Relaxed point defects in Al3PS5Cu2Zn (P-4)

Each is one defect in a periodic cell, named by the atoms that it adds and removes. Nearby atoms may have rearranged, and its site needn't be the most stable one. Unless it was free, the lattice is the bulk crystal's, which may come from another functional.

One S vacancy (Al24Cu16P8S39Zn8, charge +2), relaxed in r2SCAN:
95
Lattice="7.5485 7.5485 0 -7.5485 7.5485 0 0 0 15.9485" pbc="T T T"
Al -1.919 1.932 0.016
Al -5.605 5.626 -0.001
Al -1.91 9.482 0.006
P -0.007 5.619 1.333
S 3.795 5.648 1.315
S -3.752 5.654 1.315
S -3.768 9.443 1.309
S 3.768 9.446 1.318
P -0.012 13.238 1.336
P 0.036 1.895 1.367
P 0.041 9.442 1.365
Cu 3.773 7.548 2.607
Cu -3.753 7.557 2.593
Cu -3.753 11.312 2.612
Cu 3.769 11.323 2.632
Al 0.006 0.009 2.737
Al 0.036 7.497 2.671
Al 0.031 11.372 2.686
Al 0.009 3.766 2.752
S -1.905 3.762 3.994
S 1.939 3.793 4.009
S -5.611 7.525 3.999
S -1.861 7.542 3.975
S 1.896 7.514 3.998
S 5.642 7.561 3.988
S -1.864 11.328 3.988
S 1.891 11.349 4.005
Al -1.168 9.433 4.883
Cu 1.365 1.882 5.013
Cu -1.819 5.646 5.305
Al 1.871 5.652 5.308
Cu 1.641 9.43 5.279
Al 5.6 9.436 5.265
Cu -1.82 13.23 5.309
Al 1.87 13.214 5.304
S 3.697 9.435 6.513
S -0.138 1.895 6.641
S -3.772 5.649 6.55
S 0.043 5.645 6.626
S 3.775 5.658 6.559
S 0.045 13.213 6.624
S -0.111 9.45 6.788
Zn 3.749 7.596 7.935
Zn 3.761 11.27 7.945
Zn -0.079 3.78 7.998
Zn 0.002 7.471 8.023
Zn 7.484 7.544 7.962
Zn 0 11.414 8.064
Zn 3.71 4.274 8.34
Zn -3.83 7.039 8.321
S 5.623 7.508 9.322
S -5.732 7.628 9.328
S 1.892 7.584 9.336
S 1.804 3.73 9.377
S -1.933 3.796 9.372
S -1.889 7.498 9.373
S 1.904 11.312 9.368
S -1.9 11.359 9.414
Cu -5.637 5.711 10.625
Cu 1.91 5.679 10.635
Cu 5.654 9.403 10.643
Al 1.884 1.886 10.707
Al -1.867 5.638 10.703
Al 5.683 5.702 10.699
Cu -1.889 9.408 10.681
Al 1.888 9.435 10.658
S 0.002 1.911 11.947
S -3.754 5.649 11.942
S 3.801 5.647 11.944
S -3.79 9.459 11.941
S 0.021 9.453 11.938
S 3.752 9.456 11.929
S 0.011 13.202 11.947
S 0.009 5.635 11.953
Al 0.006 0.009 13.202
Al 0.01 7.548 13.196
Al -3.765 7.553 13.186
Al 3.774 7.561 13.18
Cu 0.004 3.772 13.349
Cu -3.756 11.33 13.318
Cu 0.008 11.324 13.326
Cu 3.769 11.32 13.309
S -1.901 3.756 14.621
S 1.913 3.773 14.618
P -5.644 7.53 14.565
P 1.901 7.525 14.572
P -1.883 7.573 14.568
P 5.655 7.581 14.564
S -1.88 11.315 14.627
S 1.898 11.338 14.627
Al -1.931 5.619 15.906
Al 1.945 5.603 15.942
Al 5.616 5.637 15.905
Al -5.603 9.469 15.919
Al 1.951 9.473 15.912

One S vacancy (Al24Cu16P8S39Zn8, charge -2), loosely relaxed in r2SCAN:
95
Lattice="7.5485 7.5485 0 -7.5485 7.5485 0 0 0 15.9485" pbc="T T T"
Al -1.933 1.932 0.047
Al 1.914 5.546 0.033
Al -5.632 5.675 0.037
Al -5.521 9.472 0.342
Al -1.925 9.489 0.297
S 3.79 5.419 1.332
S -3.757 5.892 1.33
P -0.089 1.887 1.422
P -0.029 5.652 1.402
P 0.181 9.431 1.397
S 3.779 9.447 1.36
P -0.034 13.193 1.393
Cu -3.711 8.266 1.538
Cu -3.674 10.61 1.619
Cu -3.789 3.892 2.597
Cu 3.772 7.441 2.589
Al -0.026 3.762 2.798
Al 7.525 7.547 2.782
Al 0.014 7.562 2.771
Al 0.004 11.294 2.773
S -1.943 3.775 4.038
S 1.874 3.783 4.013
S -5.679 7.526 4.014
S 1.923 7.495 4.028
S 5.613 7.543 4.038
S -1.899 7.591 3.981
S -1.924 11.259 3.963
S 1.911 11.359 4.028
Cu 1.838 1.879 5.308
Al 1.849 5.611 5.294
Cu -1.875 5.714 5.315
Al -1.864 9.43 5.264
Cu 1.86 9.429 5.309
Al 5.647 9.436 5.293
Cu -1.888 13.136 5.301
Al 1.85 13.24 5.292
S -0.067 1.886 6.634
S 3.725 5.633 6.595
S -3.822 5.668 6.59
S 0.021 5.661 6.647
S -3.742 9.431 6.572
S -0.04 9.441 6.634
S 3.789 9.441 6.6
S 0.014 13.191 6.631
Zn 3.764 7.532 7.944
Zn -3.777 7.558 7.95
Zn -3.785 3.79 7.974
Zn -0.012 3.77 8.004
Zn 7.528 7.536 7.973
Zn -0.013 7.555 7.987
Zn -3.776 11.295 7.973
Zn -0.002 11.318 8.006
S -1.901 7.513 9.347
S 5.638 7.498 9.338
S -5.667 7.593 9.326
S 1.89 7.583 9.336
S 1.887 3.736 9.373
S -1.906 3.813 9.382
S -1.894 11.344 9.383
S 1.891 11.297 9.386
Cu 5.655 9.408 10.646
Cu -5.652 5.699 10.66
Al -1.896 5.682 10.68
Cu 1.891 5.675 10.655
Al 5.665 5.664 10.671
Al -5.666 9.419 10.672
Cu -1.89 9.41 10.676
Al 1.897 9.42 10.66
S 0.008 1.905 11.95
S 0.041 9.452 11.95
S -0.019 5.648 11.953
S 3.798 5.618 11.955
S -3.755 5.683 11.974
S 3.756 9.441 11.956
S -3.806 9.453 11.957
S -0.013 13.212 11.952
Al 3.783 7.523 13.199
Al -7.531 7.564 13.242
Al 0.002 7.554 13.228
Cu -3.765 3.787 13.322
Al -3.773 7.58 13.272
Cu 0.029 11.331 13.347
Cu 0.009 3.771 13.365
Cu -3.776 11.315 13.399
P 1.916 7.492 14.596
P -5.669 7.592 14.634
P -1.861 7.638 14.609
P 5.647 7.558 14.599
S -1.843 11.25 14.643
S 1.873 3.707 14.693
S -1.905 3.783 14.665
S 1.926 11.356 14.667
Al -1.922 5.689 15.934
Al 1.987 9.463 15.939
Al -1.928 13.103 15.922

One S vacancy (Al24Cu16P8S39Zn8, charge +1, atomic moments summing to 0.4 μB), relaxed in r2SCAN:
95
Lattice="7.5485 7.5485 0 -7.5485 7.5485 0 0 0 15.9485" pbc="T T T"
Al -1.921 1.934 0.023
Al 1.925 5.614 0.014
Al 1.925 13.167 0.018
S 3.792 5.648 1.303
S -3.755 5.655 1.304
S -3.77 9.444 1.298
P 0.031 9.442 1.329
S 3.758 9.447 1.308
P 0.034 1.894 1.373
P -0.009 5.662 1.371
P -0.011 13.192 1.372
Cu -3.765 3.781 2.625
Cu 3.784 7.543 2.601
Cu -3.764 7.554 2.59
Cu -3.761 11.316 2.609
Al 0.002 7.569 2.744
Al 0.003 15.089 2.735
Al 0.006 3.78 2.75
Al -0.002 11.298 2.759
S -1.901 3.753 3.998
S 1.929 3.783 4.005
S -5.621 7.536 3.997
S -1.923 7.511 3.991
S 1.928 7.485 4
S 5.645 7.57 3.991
S -1.924 11.358 4.006
S 1.924 11.379 4.006
Al -0.975 9.433 4.705
Cu 1.347 1.883 5.01
Cu -1.826 5.636 5.306
Al 1.876 5.644 5.301
Al -5.674 5.674 5.295
Cu 1.635 9.432 5.252
Al 5.608 9.436 5.271
Cu -1.829 13.24 5.311
S 3.708 9.437 6.515
S -3.775 5.643 6.559
S 0.045 5.645 6.626
S 3.772 5.664 6.572
S 0.048 13.214 6.623
S -0.135 1.899 6.655
S -0.132 9.442 6.777
Zn 3.75 7.606 7.929
Zn 3.759 11.265 7.943
Zn -0.072 3.793 7.997
Zn 0 7.5 7.997
Zn 7.485 7.536 7.955
Zn 0.006 11.374 8.022
Zn 3.72 4.281 8.346
Zn -3.827 7.038 8.315
S 5.626 7.507 9.323
S -5.731 7.628 9.328
S 1.89 7.586 9.334
S 1.811 3.728 9.384
S -1.929 3.798 9.374
S -1.89 7.494 9.375
S 1.899 11.309 9.368
S -1.888 11.363 9.414
Cu -5.636 5.708 10.621
Cu 1.911 5.683 10.632
Cu 5.654 9.404 10.642
Al 1.883 1.883 10.707
Al -1.865 5.641 10.7
Al 5.685 5.7 10.696
Cu -1.891 9.41 10.677
Al 1.89 9.433 10.654
S 0.002 1.911 11.95
S -3.753 5.645 11.939
S 3.802 5.646 11.943
S -3.793 9.454 11.946
S 0.024 9.454 11.937
S 3.754 9.453 11.934
S 0.011 13.208 11.947
S 0.01 5.632 11.953
Al 0.005 0.01 13.21
Al -3.769 7.544 13.192
Al 0.008 7.549 13.195
Al 3.777 7.555 13.186
Cu -3.77 3.77 13.312
Cu 3.781 3.781 13.323
Cu 0.007 11.328 13.327
Cu 0.003 3.772 13.354
S -1.898 3.763 14.633
S 1.905 3.782 14.631
P -5.648 7.523 14.572
P 1.9 7.519 14.563
P -1.887 7.569 14.562
P 5.657 7.579 14.573
S -1.887 11.323 14.62
S 1.902 11.344 14.619
Al -1.916 5.628 15.927
Al 5.631 5.63 15.926
Al -5.606 9.468 15.923
Al -1.905 9.483 15.943
Al 1.932 9.474 15.9

One S vacancy (Al24Cu16P8S39Zn8, charge -1, atomic moments summing to 0.5 μB), loosely relaxed in r2SCAN:
95
Lattice="7.5485 7.5485 0 -7.5485 7.5485 0 0 0 15.9485" pbc="T T T"
Al 1.923 5.566 0.036
Al -5.628 5.658 0.042
Al -1.916 1.934 0.05
Al -5.443 9.458 0.315
Al -2 9.48 0.278
S 3.793 5.453 1.347
S -3.758 5.864 1.347
P -0.018 1.883 1.407
P -0.026 5.642 1.394
P 0.112 9.436 1.396
S 3.776 9.449 1.359
P -0.033 13.209 1.391
Cu -3.687 8.241 1.798
Cu -3.678 10.648 1.874
Cu -3.788 3.874 2.604
Cu 3.766 7.456 2.589
Al -0.015 3.754 2.792
Al 0.006 7.551 2.762
Al 7.535 7.553 2.787
Al 0.005 11.311 2.768
S -1.959 7.615 3.913
S -1.969 11.244 3.904
S -1.93 3.766 4.024
S 1.921 3.771 3.965
S -5.637 7.537 3.977
S 1.911 7.502 4.014
S 5.617 7.551 4.022
S 1.905 11.355 4.02
Cu 1.838 1.885 5.298
Al 1.878 5.609 5.276
Al -5.681 5.697 5.278
Cu -1.889 5.731 5.266
Al -1.899 9.432 5.258
Cu 1.859 9.428 5.309
Al 5.652 9.434 5.296
Cu -1.897 13.127 5.261
S -0.055 1.892 6.623
S 0.019 5.644 6.592
S 3.741 5.633 6.586
S -3.81 5.667 6.576
S -3.758 9.435 6.578
S -0.058 9.44 6.601
S 3.789 9.443 6.594
S 0.009 13.185 6.592
Zn -0.008 7.536 7.946
Zn 3.766 7.535 7.946
Zn -3.782 3.791 7.975
Zn -0.011 3.778 8
Zn 7.529 7.528 7.952
Zn -3.776 7.55 7.952
Zn -3.773 11.303 7.987
Zn -0.004 11.318 7.994
S -1.886 7.506 9.332
S 5.649 7.499 9.332
S -5.673 7.584 9.321
S 1.878 7.581 9.325
S 1.884 3.747 9.377
S -1.901 3.809 9.382
S -1.885 11.35 9.386
S 1.885 11.302 9.377
Al 1.887 9.422 10.65
Cu 5.661 9.406 10.648
Cu -5.666 5.696 10.666
Al -1.886 5.679 10.676
Cu 1.874 5.686 10.665
Al 5.67 5.671 10.676
Al -5.667 9.418 10.659
Cu -1.883 9.405 10.661
S 3.751 9.442 11.947
S -3.8 9.452 11.944
S 0.015 1.91 11.957
S -0.025 5.649 11.987
S 3.794 5.625 11.956
S -3.753 5.67 11.966
S 0.034 9.456 11.958
S -0.015 13.21 11.984
Al 3.784 7.533 13.195
Al -3.777 7.571 13.243
Al -0.006 7.567 13.242
Al 0.024 0.028 13.254
Cu -3.767 3.78 13.322
Cu 0.033 3.761 13.392
Cu -3.777 11.313 13.37
Cu 0.004 11.323 13.37
P 1.915 7.501 14.597
P -1.891 7.633 14.623
P 5.651 7.563 14.605
S 1.912 3.698 14.727
S -1.902 3.781 14.666
P -5.644 7.586 14.651
S -1.882 11.244 14.682
S 1.921 11.35 14.669
Al -1.928 5.672 15.939
Al 1.965 9.464 15.946
Al -1.93 13.127 15.928

One P vacancy (Al24Cu16P7S40Zn8, charge -3), loosely relaxed in r2SCAN:
95
Lattice="7.5485 7.5485 0 -7.5485 7.5485 0 0 0 15.9485" pbc="T T T"
Al 1.881 5.609 0.013
Al 5.64 5.719 0.028
Al -1.909 9.512 0.046
Al -5.645 5.711 0.072
Al -1.744 2.123 0.249
Al 1.722 2.144 0.225
S -3.745 5.649 1.311
S 3.772 5.656 1.307
S 3.705 9.437 1.305
S -3.741 9.451 1.306
P -0.025 5.429 1.377
P 0.025 9.426 1.406
P -0.022 13.381 1.455
Al -0.017 2.851 2.097
Cu -3.766 7.56 2.619
Cu 3.783 7.559 2.637
Cu 3.761 3.762 2.663
Al 0.003 7.395 2.696
Cu 3.787 11.292 2.661
Al 0.004 11.388 2.745
Al -0.002 0.384 2.828
S -1.817 3.664 3.88
S 1.843 3.71 3.907
S -1.88 7.516 4.004
S 1.881 7.467 4.001
S -1.883 11.285 4.018
S 1.892 11.31 4.019
S -5.594 7.478 4.065
S 5.608 7.494 4.088
Al -1.896 1.896 5.216
Cu -1.851 5.522 5.228
Al 1.854 5.516 5.188
Cu 1.891 1.898 5.289
Al -1.856 9.4 5.261
Cu 1.859 9.382 5.301
Al 1.904 13.176 5.296
Cu -1.874 13.152 5.372
S -0.051 1.888 6.595
S -3.764 5.612 6.581
S 0.039 5.62 6.592
S 3.7 5.612 6.574
S -3.716 9.419 6.577
S -0.038 9.424 6.628
S 3.796 9.433 6.576
S 0.062 13.189 6.643
Zn -0.002 0.022 7.94
Zn -3.759 7.524 7.919
Zn 0.01 7.503 7.937
Zn 3.767 7.526 7.895
Zn -0.007 3.756 7.968
Zn -3.771 11.299 7.958
Zn -0.001 11.311 8.001
Zn 3.786 11.294 7.972
S -1.881 7.507 9.314
S 5.648 7.519 9.3
S -5.649 7.606 9.303
S 1.896 7.593 9.314
S 1.892 3.744 9.364
S -1.889 3.814 9.384
S 1.895 11.301 9.376
S -1.892 11.37 9.381
Cu -5.678 5.713 10.636
Cu 1.907 5.692 10.644
Cu -1.889 9.408 10.636
Al 1.893 9.424 10.648
Cu 5.667 9.408 10.648
Al -1.907 5.692 10.666
Al 5.674 5.709 10.654
Al -5.662 9.43 10.656
S 0.026 1.922 11.945
S -3.783 5.717 11.943
S -0.022 5.677 11.922
S 3.821 5.716 11.943
S -3.792 9.47 11.934
S 0.024 9.473 11.933
S 3.75 9.473 11.936
S -0.021 13.249 11.959
Al -0.006 7.568 13.202
Al 0.002 0.049 13.27
Al -3.819 7.605 13.261
Al 3.816 7.604 13.257
Cu -3.708 11.371 13.299
Cu -0.002 11.357 13.33
Cu 3.702 11.368 13.297
Cu -0.004 3.822 13.375
S -1.96 3.805 14.559
S 1.955 3.845 14.557
P -1.89 7.606 14.579
P 1.884 7.552 14.571
P -5.685 7.648 14.67
P 5.683 7.693 14.658
S -1.865 11.377 14.671
S 1.861 11.403 14.671
Al -1.891 5.613 15.917
Al 1.912 9.5 15.942

One P vacancy (Al24Cu16P7S40Zn8, charge +1), loosely relaxed in r2SCAN:
95
Lattice="7.5485 7.5485 0 -7.5485 7.5485 0 0 0 15.9485" pbc="T T T"
Al 1.914 5.607 0.036
Al -1.919 5.674 0.022
Al 5.615 5.667 0.011
Al -1.944 9.499 0.039
Al 1.902 13.179 0.033
Al 1.884 1.904 0.149
S -3.768 5.657 1.313
S 3.784 5.667 1.327
S 3.695 9.463 1.308
P -0.011 5.544 1.399
S -3.783 9.444 1.372
P -0.019 9.443 1.416
P -0.021 13.327 1.396
Cu 3.791 7.551 2.64
Al 0.119 0.253 2.693
Al 0.117 3.522 2.693
Cu -3.758 3.799 2.663
Cu -3.749 7.539 2.651
Cu -3.75 11.338 2.664
Al 0.004 7.49 2.78
Al 0.001 11.388 2.784
S -1.822 3.687 3.922
S 5.723 7.64 3.92
S 1.943 3.765 4.018
S 1.917 7.526 4.004
S -5.602 7.555 4.017
S -1.886 7.552 4.027
S -1.887 11.322 4.029
S 1.913 11.356 4.007
Al -1.865 1.89 5.307
Cu 1.876 1.885 5.341
Cu -1.835 5.591 5.268
Al -5.663 5.672 5.303
Al 1.883 5.65 5.296
Cu 5.714 5.735 5.269
Al -1.858 9.438 5.309
Cu 1.861 9.442 5.313
S -3.767 5.642 6.548
S 3.777 5.677 6.544
S -0.033 1.886 6.635
S 0.044 5.64 6.609
S -3.726 9.436 6.588
S -0.024 9.437 6.629
S 3.805 9.439 6.567
S 0.044 13.216 6.612
Zn -3.754 7.531 7.936
Zn 3.778 7.55 7.943
Zn -3.748 11.341 7.945
Zn -3.771 3.773 7.961
Zn 0.002 3.771 8.004
Zn -7.532 7.544 7.991
Zn -0.006 7.531 7.971
Zn 0.008 11.329 7.995
S 1.915 3.753 9.342
S -1.894 7.497 9.337
S 5.657 7.499 9.33
S -5.629 7.566 9.328
S 1.894 7.59 9.318
S -1.899 3.8 9.37
S -1.883 11.337 9.363
S 1.902 11.313 9.368
Cu 1.888 5.687 10.62
Al -5.633 9.424 10.61
Cu -1.891 9.402 10.642
Al 1.88 9.434 10.626
Cu 5.652 9.406 10.63
Al -1.89 13.203 10.637
Cu -5.64 5.687 10.679
Al -1.914 5.663 10.657
S 0.036 1.908 11.899
S 3.779 5.582 11.934
S -0.02 5.664 11.921
S -3.797 9.437 11.949
S 3.75 9.425 11.939
S 0.021 9.466 11.938
S -3.759 5.618 12.013
S -0.027 13.208 11.952
Al 3.724 7.489 13.134
Al 0.007 0.033 13.165
Cu 0.115 3.778 13.236
Al -3.796 7.56 13.225
Al -0.018 7.56 13.177
Cu -0.015 11.331 13.333
Cu 3.829 11.217 13.421
Cu -3.8 11.28 13.36
P 5.628 7.574 14.519
S -1.764 3.838 14.603
P 1.867 7.506 14.575
P -5.704 7.563 14.631
P -1.894 7.597 14.592
S 1.877 11.332 14.65
S 1.865 3.72 14.721
S -1.897 11.343 14.668
Al 5.008 9.549 15.492
Al 1.824 9.456 15.936

One P vacancy (Al24Cu16P7S40Zn8, charge -1), loosely relaxed in r2SCAN:
95
Lattice="7.5485 7.5485 0 -7.5485 7.5485 0 0 0 15.9485" pbc="T T T"
Al 1.911 5.539 0.045
Al 5.635 5.706 0.001
Al -1.899 9.523 0.014
Al -1.873 2.223 0.333
Al -5.684 9.185 0.384
S -3.761 5.644 1.286
S 3.792 5.648 1.329
P -0.051 5.627 1.351
S -3.669 9.41 1.384
P 0.028 9.454 1.379
S 3.664 9.45 1.363
P 0.012 13.264 1.364
Al -0.376 3.479 2.35
Al -7.159 7.831 2.432
Cu 3.686 3.758 2.672
Cu -3.692 7.503 2.655
Al 0.016 7.522 2.743
Cu 3.871 7.548 2.652
Cu 3.719 11.333 2.666
Al -0.016 11.37 2.759
S 1.681 3.697 3.802
S 5.898 7.691 3.797
S -1.956 3.765 4.005
S -5.537 7.522 4.031
S 1.927 7.478 3.982
S -1.844 7.561 4.048
S -1.922 11.33 4.002
S 1.857 11.335 4.04
Al -1.842 1.882 5.234
Al 1.832 5.533 5.162
Cu 5.727 5.791 5.187
Cu 1.866 1.932 5.256
Cu -1.856 5.638 5.334
Cu 1.861 9.386 5.305
Al -1.868 9.46 5.29
Al 1.869 13.214 5.301
S 3.744 5.628 6.452
S 3.828 9.404 6.535
S -0.028 1.897 6.612
S -3.803 5.646 6.589
S 0.064 5.623 6.597
S -3.749 9.448 6.565
S -0.035 9.445 6.626
S 0.019 13.221 6.61
Zn 3.788 3.8 7.935
Zn 0.019 7.522 7.941
Zn 3.75 7.498 7.877
Zn -3.775 7.552 7.944
Zn 3.787 11.288 7.944
Zn 0.007 3.766 7.999
Zn 7.526 7.563 7.97
Zn -0.003 11.336 8
S -1.875 7.501 9.313
S 5.616 7.487 9.31
S -5.667 7.6 9.318
S 1.903 7.568 9.316
S -1.893 3.793 9.367
S 1.913 3.771 9.363
S 1.904 11.298 9.36
S -1.901 11.365 9.375
Al 1.888 1.892 10.641
Cu -5.683 5.697 10.647
Al -1.887 5.668 10.65
Cu -1.903 9.408 10.636
Al 1.901 9.415 10.633
Cu 5.671 9.388 10.638
Cu 1.928 5.694 10.688
Al 5.641 5.68 10.681
S 0.027 1.913 11.943
S -3.762 5.674 11.931
S 0.027 9.445 11.92
S 3.76 9.443 11.936
S -3.808 9.484 11.946
S -0.015 5.616 11.951
S 3.812 5.671 12.04
S -0.036 13.243 11.971
Al 0.014 7.538 13.175
Al -3.783 7.581 13.191
Al -0.012 0.047 13.269
Cu -3.789 3.788 13.285
Al 3.832 7.606 13.289
Cu -0.036 11.333 13.314
Cu 3.646 3.741 13.44
Cu 0.035 3.76 13.396
P -1.883 7.636 14.542
S -1.932 3.818 14.615
P -5.641 7.497 14.601
P 1.885 7.468 14.584
S 1.875 11.284 14.6
S -1.918 11.372 14.642
P 5.707 7.752 14.737
S 1.811 3.565 14.88
Al -1.929 5.688 15.882
Al 1.91 9.435 15.923
Al 1.92 13.111 15.934

One P vacancy (Al24Cu16P7S40Zn8, charge -2, atomic moments summing to 0.4 μB), loosely relaxed in r2SCAN:
95
Lattice="7.5485 7.5485 0 -7.5485 7.5485 0 0 0 15.9485" pbc="T T T"
Al 1.896 5.601 0.016
Al 5.632 5.72 0.012
Al -1.903 9.511 0.034
Al -5.631 5.673 0.052
Al 1.816 2.022 0.3
Al -1.853 2.145 0.271
S -3.742 5.643 1.309
S 3.779 5.657 1.313
S 3.659 9.437 1.332
P -0.023 5.457 1.363
S -3.701 9.439 1.357
P 0.018 9.426 1.397
P -0.013 13.355 1.423
Al -0.106 3.011 2.125
Cu -3.741 7.534 2.637
Cu 3.787 7.55 2.645
Al 0.099 0.328 2.733
Cu 3.741 3.774 2.676
Al 0.009 7.414 2.71
Cu 3.782 11.302 2.671
Al 0.004 11.378 2.752
S -1.804 3.655 3.868
S 1.804 3.709 3.883
S -1.864 7.518 4.017
S 1.889 7.465 4.003
S 5.692 7.55 3.995
S -1.888 11.296 4.012
S 1.892 11.324 4.022
S -5.581 7.504 4.05
Al -1.876 1.894 5.232
Cu -1.832 5.52 5.23
Al 1.853 5.516 5.192
Cu 1.88 1.916 5.285
Al -1.855 9.413 5.27
Cu 1.858 9.386 5.298
Cu -1.858 13.206 5.315
Al 1.894 13.19 5.299
S 3.724 5.623 6.54
S -0.045 1.898 6.608
S -3.761 5.616 6.562
S 0.046 5.614 6.594
S -3.723 9.425 6.568
S -0.033 9.426 6.627
S 3.806 9.429 6.556
S 0.051 13.199 6.631
Zn -0.008 0.021 7.949
Zn -3.759 7.526 7.916
Zn 0.009 7.503 7.94
Zn 3.763 7.524 7.893
Zn -3.758 11.313 7.948
Zn -0.002 3.765 7.996
Zn -0.003 11.317 7.999
Zn 3.784 11.295 7.96
S -1.884 7.507 9.314
S 5.64 7.511 9.306
S -5.651 7.602 9.301
S 1.897 7.589 9.313
S -1.898 3.812 9.382
S 1.908 3.754 9.363
S 1.896 11.308 9.368
S -1.892 11.372 9.383
Cu -5.681 5.713 10.641
Al -5.655 9.431 10.646
Cu -1.896 9.409 10.635
Al 1.892 9.427 10.639
Cu 5.665 9.406 10.645
Al -1.909 5.689 10.665
Cu 1.908 5.694 10.651
Al 5.665 5.703 10.668
S 0.028 1.922 11.937
S -0.023 5.655 11.93
S -3.795 9.48 11.944
S 0.021 9.469 11.929
S 3.749 9.47 11.934
S -3.785 5.718 11.952
S 3.811 5.698 11.972
S -0.023 13.259 11.972
Al -0.002 7.559 13.184
Al -0.009 0.064 13.276
Cu 3.781 3.808 13.347
Al -3.817 7.612 13.254
Al 3.812 7.606 13.253
Cu -0.011 11.355 13.323
Cu 3.711 11.364 13.29
Cu 0 3.8 13.374
S -1.96 3.801 14.571
P 1.88 7.533 14.57
P -1.885 7.611 14.568
S 1.908 3.76 14.658
P -5.685 7.627 14.681
P 5.671 7.714 14.677
S -1.876 11.373 14.667
S 1.86 11.377 14.654
Al -1.899 5.626 15.903
Al 1.894 9.484 15.93

One Zn vacancy (Al24Cu16P8S40Zn7, charge -2), relaxed in r2SCAN:
95
Lattice="7.5485 7.5485 0 -7.5485 7.5485 0 0 0 15.9485" pbc="T T T"
Al -1.911 1.928 0.023
Al 1.92 5.615 0.018
Al -1.919 9.482 0.019
Al 1.914 13.166 0.023
S -3.764 5.652 1.311
S 3.785 5.652 1.315
S -3.784 9.442 1.315
S 3.766 9.442 1.311
P 0.033 1.898 1.383
P -0.028 5.658 1.37
P 0.03 9.437 1.371
P -0.03 13.198 1.382
Cu -3.772 7.546 2.642
Cu 3.773 7.549 2.642
Cu -3.774 3.773 2.655
Cu -3.774 11.321 2.668
Al 0.014 3.783 2.787
Al -7.547 7.548 2.769
Al 0.002 7.547 2.768
Al -0.013 11.313 2.786
S -1.898 3.747 4.012
S 1.9 3.805 4.02
S -5.65 7.513 4.008
S 1.897 7.526 4.003
S -1.894 7.568 4.001
S 5.652 7.582 4.007
S -1.898 11.287 4.02
S 1.899 11.349 4.012
Al -1.874 1.888 5.333
Cu -1.858 5.664 5.323
Cu 5.641 5.667 5.335
Cu -5.641 9.427 5.339
Cu 1.858 9.431 5.324
Al 1.877 13.207 5.333
Al 1.938 5.672 5.362
Al -1.937 9.421 5.362
S -0.031 1.898 6.621
S 0.039 5.65 6.621
S 3.749 5.603 6.593
S -3.794 5.66 6.591
S -0.038 9.444 6.621
S 3.797 9.434 6.59
S -3.747 9.493 6.594
S 0.033 13.196 6.619
Zn 3.777 7.451 7.89
Zn -3.774 7.645 7.889
Zn -3.772 3.772 7.973
Zn -7.546 7.545 7.975
Zn 0.003 7.547 7.968
Zn 0.1 3.775 8.057
Zn -0.098 11.319 8.057
S 1.952 3.748 9.349
S -1.897 7.513 9.322
S 5.654 7.508 9.321
S -5.65 7.586 9.321
S 1.9 7.582 9.324
S -1.951 11.348 9.348
S -1.886 3.799 9.354
S 1.889 11.297 9.353
Al 1.879 1.937 10.58
Cu 1.88 5.64 10.618
Cu -5.666 5.688 10.629
Al -1.889 5.673 10.614
Al 1.889 9.423 10.613
Cu 5.668 9.406 10.629
Cu -1.885 9.455 10.615
Al -1.878 13.158 10.58
S 0.024 1.895 11.938
S -3.75 5.645 11.93
S -0.031 5.648 11.933
S 3.808 5.651 11.925
S -3.807 9.445 11.924
S 0.031 9.446 11.932
S 3.751 9.45 11.929
S -0.023 13.202 11.938
Al -7.548 7.548 13.173
Al 0 7.548 13.168
Al 3.777 7.537 13.154
Al -3.776 7.558 13.154
Cu -3.774 3.773 13.299
Cu 0 3.771 13.309
Cu 3.774 3.774 13.282
Cu 0 11.325 13.307
S -1.892 3.761 14.633
S 1.896 3.782 14.63
P -5.653 7.517 14.566
P 1.893 7.516 14.563
P -1.892 7.58 14.564
P 5.655 7.576 14.566
S -1.895 11.313 14.629
S 1.893 11.333 14.632
Al -1.931 5.633 15.919
Al 5.617 5.63 15.924
Al -5.615 9.464 15.923
Al 1.933 9.462 15.92
